Relaxed structures from a DFT study of As on Si's site at the extrinsic stacking fault on (111) in Si (Fd-3m)

They can include metastable forms, forms that only their symmetry keeps from distorting, and reference structures, such as a clean host or a free molecule. Many lattices were held, and may come from another functional. Learned potentials proposed many of the starting structures, and made any amorphous part.

A periodic cell with the fault and a point defect at one site (1 As and 239 Si atoms, charge +1), relaxed in r2SCAN:
240
Lattice="11.54 -6.6626 0 0 13.3252 0 0 0 31.4439" pbc="T T T"
Si 9.616 -3.329 2.332
Si 3.847 -0.062 2.314
Si 7.7 -0.004 2.329
Si 11.537 0 2.332
Si 9.617 3.334 2.332
Si 1.87 3.363 2.314
Si 5.823 3.363 2.314
Si 3.847 6.671 2.328
Si 7.696 6.662 2.332
Si 11.533 6.658 2.329
Si 1.925 9.991 2.332
Si 5.769 9.992 2.332
Si 11.528 -4.456 3.136
Si 7.694 -4.442 3.129
Si 5.788 -1.114 3.135
Si 9.62 -1.112 3.13
As 3.847 2.221 3.124
Si 7.705 2.207 3.135
Si 1.93 5.57 3.135
Si 5.764 5.57 3.136
Si 9.614 5.551 3.13
Si 0 8.884 3.129
Si 3.847 8.887 3.129
Si 1.905 12.211 3.135
Si 7.693 -4.442 5.483
Si 11.532 -4.436 5.488
Si 5.769 -1.119 5.487
Si 9.615 -1.109 5.483
Si 3.847 2.22 5.546
Si 7.701 2.226 5.488
Si 1.915 5.556 5.488
Si 5.778 5.556 5.488
Si 9.618 5.553 5.483
Si 0 8.884 5.483
Si 3.847 8.882 5.483
Si 1.925 12.206 5.488
Si 7.697 -2.223 6.272
Si 11.536 -2.218 6.275
Si 1.906 1.101 6.269
Si 5.788 1.1 6.269
Si 9.62 1.109 6.272
Si 7.697 4.444 6.275
Si 11.537 4.44 6.272
Si 3.846 4.462 6.269
Si 1.923 7.777 6.272
Si 5.77 7.777 6.272
Si 9.613 7.771 6.272
Si 3.847 11.1 6.275
Si 9.616 -5.552 8.626
Si 7.693 -2.222 8.626
Si 11.538 -2.22 8.629
Si 1.927 1.113 8.629
Si 5.767 1.112 8.629
Si 9.617 1.111 8.627
Si 3.847 4.438 8.629
Si 7.695 4.442 8.629
Si 1.922 7.773 8.627
Si 5.771 7.773 8.627
Si 0 11.104 8.627
Si 3.847 11.102 8.629
Si 5.771 -3.332 9.411
Si 9.616 -3.331 9.411
Si 0 0 9.407
Si 3.847 -0.002 9.411
Si 7.694 0 9.408
Si 1.922 3.333 9.411
Si 5.772 3.332 9.411
Si 9.617 3.331 9.411
Si 0 6.663 9.411
Si 3.847 6.663 9.408
Si 7.694 6.663 9.411
Si 1.923 9.994 9.411
Si 5.77 -3.332 11.764
Si 9.616 -3.332 11.764
Si 0.001 0.001 11.761
Si 3.847 0 11.765
Si 7.692 0 11.762
Si 1.924 3.331 11.765
Si 5.77 3.331 11.765
Si 9.617 3.331 11.764
Si 0 6.663 11.764
Si 3.847 6.661 11.762
Si 7.693 6.663 11.764
Si 1.923 9.993 11.764
Si 1.923 -1.111 12.549
Si 5.77 -1.111 12.55
Si 9.616 -1.11 12.549
Si 0 2.221 12.549
Si 7.693 2.221 12.55
Si 1.923 5.552 12.55
Si 5.77 5.552 12.55
Si 9.618 5.552 12.548
Si 3.847 8.883 12.549
Si 7.694 -4.442 12.55
Si 3.847 2.221 12.551
Si 0 8.883 12.55
Si 7.694 -4.442 14.924
Si 1.924 -1.11 14.923
Si 5.77 -1.11 14.924
Si 9.617 -1.11 14.923
Si 0 2.221 14.923
Si 3.847 2.221 14.924
Si 7.693 2.221 14.924
Si 1.924 5.552 14.923
Si 5.77 5.552 14.924
Si 9.617 5.552 14.922
Si 0 8.883 14.924
Si 3.847 8.883 14.923
Si 5.77 -3.332 15.709
Si 9.617 -3.331 15.709
Si 0 0 15.709
Si 3.847 0 15.71
Si 7.693 0 15.709
Si 1.923 3.331 15.709
Si 5.77 3.331 15.71
Si 9.617 3.331 15.709
Si 0 6.662 15.709
Si 3.847 6.663 15.709
Si 7.694 6.662 15.709
Si 1.924 9.994 15.709
Si 5.77 -3.331 18.06
Si 9.617 -3.331 18.06
Si 0.001 0 18.06
Si 3.847 0 18.061
Si 7.694 0 18.061
Si 1.924 3.331 18.061
Si 5.77 3.331 18.061
Si 9.617 3.332 18.06
Si 0 6.663 18.06
Si 3.847 6.663 18.061
Si 7.694 6.663 18.06
Si 1.924 9.994 18.06
Si 9.617 -5.552 18.845
Si 3.847 -2.221 18.846
Si 7.694 -2.221 18.846
Si 1.923 1.11 18.846
Si 5.77 1.11 18.847
Si 9.617 1.111 18.846
Si 0 4.442 18.846
Si 3.847 4.442 18.847
Si 7.694 4.442 18.846
Si 1.924 7.773 18.846
Si 5.77 7.773 18.846
Si 0 11.104 18.845
Si 9.617 -5.552 21.219
Si 3.847 -2.221 21.219
Si 7.694 -2.221 21.219
Si 1.923 1.11 21.22
Si 5.77 1.11 21.22
Si 9.617 1.111 21.219
Si 0 4.442 21.219
Si 3.847 4.442 21.22
Si 7.694 4.442 21.219
Si 1.924 7.773 21.219
Si 5.77 7.773 21.219
Si 0 11.104 21.219
Si 5.771 -3.331 22.006
Si 9.617 -3.331 22.006
Si 0 0 22.007
Si 3.847 0 22.006
Si 7.694 0 22.007
Si 1.924 3.332 22.006
Si 5.771 3.332 22.006
Si 9.617 3.332 22.006
Si 0 6.663 22.006
Si 3.847 6.663 22.007
Si 7.694 6.663 22.006
Si 1.924 9.994 22.006
Si 5.77 -3.332 24.359
Si 9.617 -3.331 24.359
Si 0 0 24.36
Si 3.847 0 24.359
Si 7.694 0 24.36
Si 1.923 3.332 24.359
Si 5.77 3.331 24.359
Si 9.617 3.332 24.359
Si 0 6.663 24.359
Si 3.847 6.663 24.36
Si 7.694 6.663 24.359
Si 1.924 9.994 24.359
Si 7.694 -4.442 25.14
Si 1.924 -1.111 25.141
Si 5.77 -1.111 25.141
Si 9.618 -1.111 25.143
Si 0 2.221 25.141
Si 3.847 2.221 25.14
Si 7.694 2.221 25.141
Si 1.923 5.553 25.141
Si 5.771 5.553 25.141
Si 9.616 5.552 25.143
Si 0 8.884 25.141
Si 3.847 8.885 25.143
Si 7.693 -4.442 27.495
Si 5.771 -1.112 27.496
Si 9.618 -1.111 27.499
Si -0.001 2.221 27.496
Si 3.847 2.221 27.495
Si 7.695 2.221 27.496
Si 1.923 5.553 27.496
Si 5.771 5.553 27.496
Si 9.616 5.552 27.498
Si 0 8.884 27.495
Si 3.847 8.884 27.499
Si 1.923 12.214 27.496
Si 9.616 -5.552 28.279
Si 3.847 -2.219 28.282
Si 7.694 -2.222 28.28
Si 1.923 1.11 28.275
Si 5.771 1.11 28.275
Si 9.618 1.111 28.28
Si 0.002 4.441 28.282
Si 3.847 4.442 28.275
Si 7.692 4.441 28.282
Si 1.923 7.774 28.28
Si 5.771 7.774 28.279
Si 0 11.104 28.28
Si 9.615 -5.552 30.634
Si 7.694 -2.223 30.634
Si 11.536 -2.219 30.64
Si 1.916 1.106 30.63
Si 5.778 1.105 30.63
Si 9.619 1.111 30.634
Si 7.697 4.444 30.64
Si 3.847 4.451 30.63
Si 1.923 7.774 30.634
Si 5.771 7.774 30.634
Si 0 11.103 30.634
Si 3.847 11.1 30.64
Si 5.773 -3.332 31.423
Si 9.616 -3.333 31.423
Si 3.847 0.007 31.405
Si 7.699 -0.003 31.42
Si 1.93 3.328 31.405
Si 5.764 3.327 31.405
Si 9.618 3.329 31.423
Si 0.002 6.665 31.423
Si 3.847 6.668 31.42
Si 7.692 6.665 31.423
Si 11.535 6.66 31.42
Si 1.921 9.994 31.423

A periodic cell with the fault and a point defect at one site (1 As and 239 Si atoms, charge +1), relaxed in r2SCAN:
240
Lattice="11.54 -6.6626 0 0 13.3252 0 0 0 31.4439" pbc="T T T"
Si 5.769 -3.331 2.342
Si 9.609 -3.327 2.347
Si 3.854 0.004 2.348
Si 7.694 0 2.342
Si 1.931 3.335 2.347
Si 5.772 3.332 2.342
Si 9.617 3.322 2.347
Si 0 6.66 2.342
Si 3.847 6.662 2.342
Si 7.686 6.667 2.347
Si 1.924 9.985 2.347
Si 0 0 2.407
Si 7.69 -4.44 3.133
Si 1.942 -1.121 3.129
Si 5.775 -1.112 3.132
Si 9.617 -1.106 3.132
Si 0.001 2.241 3.129
Si 3.851 2.223 3.133
Si 7.69 2.218 3.131
Si 9.599 5.541 3.129
Si 1.924 5.556 3.132
Si 5.767 5.55 3.132
Si 0.001 8.878 3.133
Si 3.851 8.881 3.132
Si 7.692 -4.441 5.487
Si 1.92 -1.109 5.489
Si 5.771 -1.11 5.486
Si 9.616 -1.111 5.486
Si 0 2.217 5.489
Si 3.849 2.222 5.487
Si 7.694 2.22 5.486
Si 1.925 5.552 5.486
Si 5.77 5.553 5.486
Si 9.62 5.553 5.489
Si 0 8.881 5.487
Si 3.847 8.882 5.486
Si 9.615 -5.552 6.271
Si 3.848 -2.222 6.268
Si 7.693 -2.221 6.271
Si 1.926 1.111 6.271
Si 5.771 1.11 6.271
Si 9.617 1.109 6.271
Si 0.001 4.442 6.268
Si 3.848 4.442 6.271
Si 7.693 4.441 6.268
Si 1.924 7.772 6.271
Si 5.77 7.773 6.271
Si 0 11.101 6.271
Si 9.617 -5.553 8.627
Si 3.845 -2.22 8.624
Si 7.693 -2.221 8.626
Si 1.923 1.11 8.626
Si 5.771 1.11 8.626
Si 9.617 1.109 8.626
Si 0 4.439 8.624
Si 3.847 4.441 8.626
Si 7.695 4.442 8.624
Si 1.923 7.772 8.626
Si 5.77 7.773 8.626
Si 0 11.104 8.626
Si 5.769 -3.331 9.407
Si 9.617 -3.332 9.408
Si 0 -0.001 9.408
Si 3.847 0 9.408
Si 7.694 0 9.409
Si 1.924 3.331 9.408
Si 5.771 3.331 9.407
Si 9.617 3.33 9.408
Si 0 6.661 9.407
Si 3.847 6.662 9.409
Si 7.693 6.662 9.408
Si 1.924 9.993 9.408
Si 5.769 -3.331 11.761
Si 9.617 -3.332 11.762
Si 0 0 11.762
Si 3.846 0 11.761
Si 7.693 0 11.762
Si 1.923 3.331 11.762
Si 5.771 3.331 11.76
Si 9.617 3.331 11.761
Si 0 6.661 11.761
Si 3.846 6.662 11.762
Si 7.693 6.662 11.762
Si 1.923 9.994 11.761
Si 7.693 -4.442 12.547
Si 1.923 -1.111 12.548
Si 5.77 -1.111 12.547
Si 9.617 -1.111 12.548
Si 0 2.22 12.548
Si 3.847 2.221 12.547
Si 7.694 2.221 12.547
Si 1.923 5.552 12.548
Si 5.77 5.552 12.547
Si 9.617 5.552 12.548
Si 0 8.882 12.547
Si 3.847 8.883 12.547
Si 7.693 -4.442 14.921
Si 1.923 -1.11 14.921
Si 5.77 -1.111 14.921
Si 9.617 -1.11 14.921
Si 0 2.221 14.921
Si 3.847 2.221 14.921
Si 7.693 2.221 14.921
Si 1.923 5.552 14.921
Si 5.77 5.552 14.921
Si 9.617 5.552 14.921
Si 0 8.883 14.921
Si 3.847 8.884 14.921
Si 5.77 -3.331 15.707
Si 9.617 -3.331 15.707
Si 0 0 15.707
Si 3.847 0 15.707
Si 7.693 0 15.707
Si 1.923 3.331 15.707
Si 5.77 3.331 15.707
Si 9.616 3.331 15.707
Si 0 6.662 15.707
Si 3.847 6.663 15.707
Si 7.693 6.662 15.707
Si 1.923 9.994 15.707
Si 5.77 -3.331 18.058
Si 9.617 -3.331 18.059
Si 0 0 18.058
Si 3.847 0 18.058
Si 7.693 0 18.058
Si 1.923 3.332 18.058
Si 5.77 3.332 18.058
Si 9.617 3.332 18.058
Si 0 6.663 18.058
Si 3.847 6.663 18.058
Si 7.694 6.663 18.058
Si 1.924 9.994 18.058
Si 9.617 -5.552 18.844
Si 3.847 -2.221 18.844
Si 7.693 -2.221 18.844
Si 1.923 1.111 18.843
Si 5.77 1.111 18.844
Si 9.617 1.111 18.844
Si 0 4.443 18.844
Si 3.847 4.442 18.844
Si 7.693 4.442 18.844
Si 1.923 7.773 18.844
Si 5.77 7.773 18.844
Si 0 11.105 18.844
Si 9.617 -5.552 21.217
Si 3.847 -2.221 21.218
Si 7.693 -2.22 21.217
Si 1.924 1.111 21.217
Si 5.77 1.111 21.217
Si 9.616 1.111 21.217
Si 0 4.443 21.218
Si 3.846 4.443 21.217
Si 7.692 4.442 21.218
Si 1.923 7.774 21.217
Si 5.77 7.773 21.217
Si 0 11.105 21.217
Si 5.772 -3.331 22.005
Si 9.617 -3.331 22.004
Si 0 0.001 22.003
Si 3.847 0.001 22.004
Si 7.693 0.001 22.004
Si 1.924 3.332 22.004
Si 5.769 3.331 22.005
Si 9.617 3.332 22.004
Si 0 6.665 22.005
Si 3.847 6.663 22.004
Si 7.694 6.663 22.004
Si 1.924 9.995 22.004
Si 5.771 -3.331 24.359
Si 9.616 -3.329 24.357
Si 0 0 24.356
Si 3.848 0 24.357
Si 7.693 0.001 24.357
Si 1.924 3.333 24.357
Si 5.769 3.331 24.359
Si 9.615 3.331 24.357
Si 0 6.664 24.359
Si 3.847 6.663 24.357
Si 7.692 6.663 24.357
Si 1.924 9.993 24.357
Si 7.696 -4.443 25.142
Si 1.924 -1.11 25.136
Si 5.771 -1.11 25.141
Si 9.617 -1.109 25.141
Si 0 2.222 25.136
Si 3.844 2.22 25.142
Si 7.692 2.221 25.141
Si 1.923 5.554 25.141
Si 5.769 5.552 25.141
Si 9.616 5.552 25.136
Si 0 8.887 25.142
Si 3.848 8.884 25.141
Si 7.689 -4.439 27.499
Si 1.931 -1.115 27.491
Si 5.772 -1.11 27.495
Si 9.616 -1.108 27.495
Si 0 2.231 27.491
Si 3.851 2.224 27.499
Si 7.692 2.219 27.495
Si 9.609 5.548 27.491
Si 1.924 5.555 27.495
Si 5.768 5.553 27.495
Si 0 8.879 27.499
Si 3.848 8.882 27.495
Si 9.623 -5.555 28.265
Si 3.852 -2.223 28.28
Si 7.695 -2.219 28.283
Si 1.918 1.108 28.265
Si 5.77 1.109 28.283
Si 9.615 1.112 28.283
Si 0 4.448 28.28
Si 3.845 4.444 28.283
Si 7.688 4.439 28.28
Si 1.926 7.774 28.283
Si 5.77 7.771 28.283
Si 0 11.111 28.265
Si 9.563 -5.52 30.618
Si 3.854 -2.225 30.633
Si 7.691 -2.221 30.636
Si 1.978 1.142 30.618
Si 5.772 1.113 30.636
Si 9.618 1.108 30.636
Si 3.85 4.442 30.636
Si 7.687 4.438 30.634
Si 0 4.45 30.634
Si 1.922 7.771 30.636
Si 5.769 7.776 30.636
Si 0 11.042 30.618
Si 5.774 -3.333 31.433
Si 9.623 -3.314 31.439
As 0 0 31.428
Si 3.86 -0.014 31.439
Si 7.694 0 31.432
Si 1.918 3.349 31.439
Si 5.767 3.33 31.433
Si 9.599 3.328 31.439
Si 7.681 6.649 31.439
Si 0 6.667 31.433
Si 3.847 6.663 31.432
Si 1.942 9.99 31.439
